Relaxed structures from a DFT study of gaseous GeHI2; name: diiodogermyl radical

They can include metastable forms and fragments. An ion may have rearranged or come apart. Learned potentials proposed many of the starting structures.

The neutral form of GeHI2 (1 Ge, 1 H and 2 I atoms, doublet), relaxed in ωB97X-D3(BJ):
4
pbc="F F F"
Ge -0.372 -0.149 -0.45
H 0.77 -0.972 -1.092
I 0.407 2.203 -0.27
I -0.804 -1.081 1.812

The cation of GeHI2 (1 Ge, 1 H and 2 I atoms, charge +1, singlet), relaxed in ωB97X-D3(BJ):
4
pbc="F F F"
Ge 0.044 -0.196 0.041
H 0.376 -1.649 0.353
I 1.187 1.537 1.197
I -1.607 0.308 -1.591

The anion of GeHI2 (1 Ge, 1 H and 2 I atoms, charge -1, singlet), relaxed in ωB97X-D3(BJ):
4
pbc="F F F"
Ge -0.533 -0.267 -0.721
H 0.95 -0.842 -0.802
I 0.369 2.198 -0.275
I -0.787 -1.088 1.798
